Relaxed crystal structures

Ta2Cu2Be15 (R-3m), relaxed in r2SCAN:
{"group": "R-3m", "cell": {"a": 7.444, "c": 10.86}, "sites": [["Ta", "6c", 0, 0, 0.346], ["Cu", "6c", 0, 0, 0.1056], ["Be", "9d", 0.5, 0, 0.5], ["Be", "18f", 0.2956, 0, 0], ["Be", "18h", 0.163, 0.837, 0.489]]}

Ti2Be17 (R-3m), relaxed in r2SCAN:
{"group": "R-3m", "cell": {"a": 7.332, "c": 10.73}, "sites": [["Ti", "6c", 0, 0, 0.3362], ["Be", "6c", 0, 0, 0.0988], ["Be", "9d", 0.5, 0, 0.5], ["Be", "18f", 0.2951, 0, 0], ["Be", "18h", 0.1645, 0.8355, 0.4889]]}

Ti2Ni2Be15 (R-3m), relaxed in r2SCAN:
{"group": "R-3m", "cell": {"a": 7.413, "c": 10.808}, "sites": [["Ti", "6c", 0, 0, 0.3426], ["Ni", "6c", 0, 0, 0.1069], ["Be", "9d", 0.5, 0, 0.5], ["Be", "18f", 0.289, 0, 0], ["Be", "18h", 0.1654, 0.8346, 0.489]]}

Nb2Be17 (R-3m), relaxed in r2SCAN:
{"group": "R-3m", "cell": {"a": 7.368, "c": 10.727}, "sites": [["Nb", "6c", 0, 0, 0.34], ["Be", "6c", 0, 0, 0.0989], ["Be", "9d", 0.5, 0, 0.5], ["Be", "18f", 0.2943, 0, 0], ["Be", "18h", 0.1641, 0.8359, 0.489]]}

Zr2Be17 (R-3m), relaxed in r2SCAN:
{"group": "R-3m", "cell": {"a": 7.51, "c": 10.975}, "sites": [["Zr", "6c", 0, 0, 0.3374], ["Be", "6c", 0, 0, 0.0963], ["Be", "9d", 0.5, 0, 0.5], ["Be", "18f", 0.2867, 0, 0], ["Be", "18h", 0.166, 0.834, 0.4911]]}

Ta2Ni2Be15 (R-3m), relaxed in r2SCAN:
{"group": "R-3m", "cell": {"a": 7.408, "c": 10.799}, "sites": [["Ta", "6c", 0, 0, 0.3458], ["Ni", "6c", 0, 0, 0.108], ["Be", "9d", 0.5, 0, 0.5], ["Be", "18f", 0.287, 0, 0], ["Be", "18h", 0.1646, 0.8354, 0.4888]]}

Zr2Ni2Be15 (R-3m), relaxed in r2SCAN:
{"group": "R-3m", "cell": {"a": 7.574, "c": 11.081}, "sites": [["Zr", "6c", 0, 0, 0.3428], ["Ni", "6c", 0, 0, 0.1054], ["Be", "9d", 0.5, 0, 0.5], ["Be", "18f", 0.2796, 0, 0], ["Be", "18h", 0.1656, 0.8344, 0.1751]]}

Zr2Cu2Be15 (R-3m), relaxed in r2SCAN:
{"group": "R-3m", "cell": {"a": 7.606, "c": 11.144}, "sites": [["Zr", "6c", 0, 0, 0.3432], ["Cu", "6c", 0, 0, 0.1043], ["Be", "9d", 0.5, 0, 0.5], ["Be", "18f", 0.2867, 0, 0], ["Be", "18h", 0.1658, 0.8342, 0.4913]]}
